Relaxed surfaces of Zr6O2N (P-31m)

Miller indices refer to the conventional cell with roughly a = 5.7 Å, c = 5.2 Å. A slab's termination, or an adsorbate's site, needn't be the most stable one. Unless it was free, the lattice is the bulk crystal's, which may come from another functional.

A (0001) slab with Zr12O6 beyond the crystal's formula (NO8Zr18), relaxed in r2SCAN:
27
Lattice="5.6361 0 0 -2.8181 4.881 0 0 0 30.6367" pbc="T T F"
O 2.818 1.627 7.848
O 0 3.254 7.848
Zr 3.675 0 8.8
Zr 0.981 1.699 8.8
Zr -1.837 3.182 8.8
Zr 1.922 0 11.368
Zr -0.961 1.665 11.368
Zr 1.857 3.216 11.368
O 2.818 1.627 12.694
O 0 3.254 12.694
Zr 3.788 0 14.038
Zr 0.924 1.601 14.038
Zr -1.894 3.28 14.038
N 0 0 15.318
Zr 1.849 0 16.598
Zr -0.924 1.601 16.598
Zr 1.894 3.28 16.598
O 2.818 1.627 17.943
O 0 3.254 17.943
Zr 3.714 0 19.268
Zr 0.961 1.665 19.268
Zr -1.857 3.216 19.268
Zr 1.961 0 21.837
Zr -0.981 1.699 21.837
Zr 1.837 3.182 21.837
O 2.818 1.627 22.788
O 0 3.254 22.788

A (0001) slab with Zr12O8 beyond the crystal's formula (N2O12Zr24), relaxed in r2SCAN:
38
Lattice="5.6361 0 0 0 9.7621 0 0 0 25.4245" pbc="T T F"
O 2.784 1.606 7.866
O 5.635 3.25 7.86
O 5.635 6.512 7.86
O 2.784 8.156 7.866
Zr 3.743 0 8.842
Zr 0.94 1.636 8.812
Zr 3.784 3.147 8.794
Zr 0.831 4.881 8.788
Zr 3.784 6.615 8.794
Zr 0.94 8.127 8.812
N 0.016 0 10.128
Zr 1.855 0 11.387
Zr 4.725 1.599 11.368
Zr 1.843 3.198 11.383
Zr 4.731 4.881 11.356
Zr 1.843 6.564 11.383
Zr 4.725 8.163 11.368
O 2.875 1.618 12.709
O 5.579 3.264 12.716
O 5.579 6.499 12.716
O 2.875 8.145 12.709
Zr 0.975 1.683 14.041
Zr 0.963 4.881 14.038
Zr 0.975 8.079 14.041
Zr 3.723 0 14.068
Zr 3.73 3.282 14.057
Zr 3.73 6.48 14.057
N 2.802 4.881 15.297
Zr 1.987 0 16.637
Zr 4.67 1.734 16.631
Zr 1.878 3.246 16.613
Zr 4.711 4.881 16.582
Zr 1.878 6.517 16.613
Zr 4.67 8.028 16.631
O 2.819 1.631 17.564
O 0.034 3.275 17.558
O 0.034 6.487 17.558
O 2.819 8.131 17.564

A (0001) slab with Zr24O10 beyond the crystal's formula (N2O14Zr36), relaxed in r2SCAN:
52
Lattice="5.6361 0 0 0 9.7621 0 0 0 30.6367" pbc="T T F"
O 0.008 6.519 7.831
O 5.576 3.218 7.883
O 2.881 8.175 7.87
Zr 0.857 4.852 8.75
Zr 3.816 6.575 8.802
Zr 1.022 8.071 8.754
Zr 0.895 1.671 8.886
Zr 3.772 3.234 8.903
Zr 3.733 9.752 8.918
Zr 1.855 6.535 11.35
Zr 4.681 1.675 11.399
Zr 1.854 3.224 11.377
Zr 4.745 4.878 11.367
Zr 4.679 8.098 11.355
Zr 1.917 9.761 11.368
O 2.815 1.623 12.706
O 5.634 3.255 12.702
O 0.001 6.514 12.685
O 2.823 8.136 12.679
Zr 0.924 1.604 14.045
Zr 3.742 3.276 14.044
Zr 0.975 4.886 14.025
Zr 3.745 6.477 14.025
Zr 0.921 8.167 14.021
Zr 3.784 9.76 14.043
N 0 0 15.318
N 2.818 4.881 15.318
Zr 1.852 0.002 16.594
Zr 4.715 1.595 16.616
Zr 1.891 3.285 16.612
Zr 4.661 4.876 16.612
Zr 1.895 6.486 16.593
Zr 4.712 8.158 16.591
O 0.002 6.507 17.935
O 2.821 8.139 17.93
O 2.813 1.626 17.957
O 5.635 3.248 17.952
Zr 0.955 8.087 19.238
Zr 3.719 0.001 19.269
Zr 0.957 1.664 19.282
Zr 3.781 3.227 19.287
Zr 0.891 4.884 19.27
Zr 3.782 6.538 19.259
Zr 1.903 0.01 21.718
Zr 1.864 6.528 21.734
Zr 1.82 3.187 21.834
Zr 4.741 8.091 21.751
Zr 4.614 1.691 21.882
Zr 4.779 4.91 21.887
O 2.755 1.587 22.766
O 5.628 3.243 22.805
O 0.061 6.544 22.754

A (0001) slab with O2 beyond the crystal's formula (N2O6Zr12), relaxed in r2SCAN:
20
Lattice="5.6361 0 0 -2.8181 4.881 0 0 0 25.4245" pbc="T T F"
O 2.818 1.627 7.897
O 0 3.254 7.897
Zr 3.734 0 8.82
Zr 0.951 1.647 8.82
Zr -1.867 3.234 8.82
N 0 0 10.137
Zr 1.854 0 11.39
Zr -0.927 1.606 11.39
Zr 1.891 3.275 11.39
O 2.818 1.627 12.712
O 0 3.254 12.712
Zr 3.782 0 14.035
Zr 0.927 1.606 14.035
Zr -1.891 3.275 14.035
N 0 0 15.288
Zr 1.902 0 16.605
Zr -0.951 1.647 16.605
Zr 1.867 3.234 16.605
O 2.818 1.627 17.528
O 0 3.254 17.528

A (0001) slab with Zr12O6 beyond the crystal's formula (N2O10Zr24), relaxed in r2SCAN:
36
Lattice="5.6361 0 0 0 9.7621 0 0 0 25.4245" pbc="T T F"
O 5.559 3.268 7.868
O 0.003 6.539 7.857
O 2.829 8.158 7.867
Zr 0.797 1.645 8.815
Zr 0.826 4.871 8.773
Zr 3.799 6.608 8.817
Zr 0.975 8.142 8.777
Zr 3.743 3.211 8.901
Zr 3.783 9.727 8.886
N 0.026 9.753 10.149
Zr 4.733 1.604 11.382
Zr 1.848 3.211 11.39
Zr 4.74 4.879 11.361
Zr 1.844 6.544 11.381
Zr 4.723 8.163 11.382
Zr 1.861 9.76 11.373
O 2.875 1.621 12.713
O 5.58 3.26 12.712
O 5.589 6.502 12.724
O 2.865 8.141 12.701
Zr 0.97 1.67 14.034
Zr 3.722 3.277 14.042
Zr 3.731 6.48 14.043
Zr 0.974 8.099 14.043
Zr 3.715 0.002 14.063
Zr 0.957 4.883 14.052
N 2.792 4.89 15.275
Zr 4.712 1.67 16.524
Zr 4.671 4.916 16.538
Zr 2.021 3.236 16.61
Zr 1.843 6.501 16.648
Zr 4.655 8.035 16.608
Zr 1.992 0.01 16.651
O 2.896 1.613 17.556
O 5.625 6.485 17.558
O 2.815 8.104 17.568

A (0001) slab with Zr12O4 beyond the crystal's formula (NO6Zr18), relaxed in r2SCAN:
25
Lattice="5.6361 0 0 -2.8181 4.881 0 0 0 30.6367" pbc="T T F"
O 2.818 1.627 7.897
Zr 3.734 0.043 8.867
Zr 0.988 1.626 8.867
Zr 3.732 3.213 8.867
Zr 1.924 0.003 11.37
Zr 4.672 1.665 11.37
Zr 1.858 3.214 11.37
O 2.818 1.627 12.69
O 0 3.254 12.699
Zr 0.921 1.601 14.03
Zr -1.892 3.283 14.03
Zr 0.971 4.878 14.03
N 0 0 15.318
Zr 1.847 0.003 16.607
Zr 4.71 1.598 16.607
Zr 1.898 3.28 16.607
O 2.818 1.627 17.938
O 0 3.254 17.947
Zr 0.96 1.667 19.267
Zr -1.854 3.216 19.267
Zr 0.894 4.879 19.267
Zr -0.914 1.668 21.769
Zr 1.83 3.255 21.769
Zr -0.916 4.838 21.769
O 0 3.254 22.74
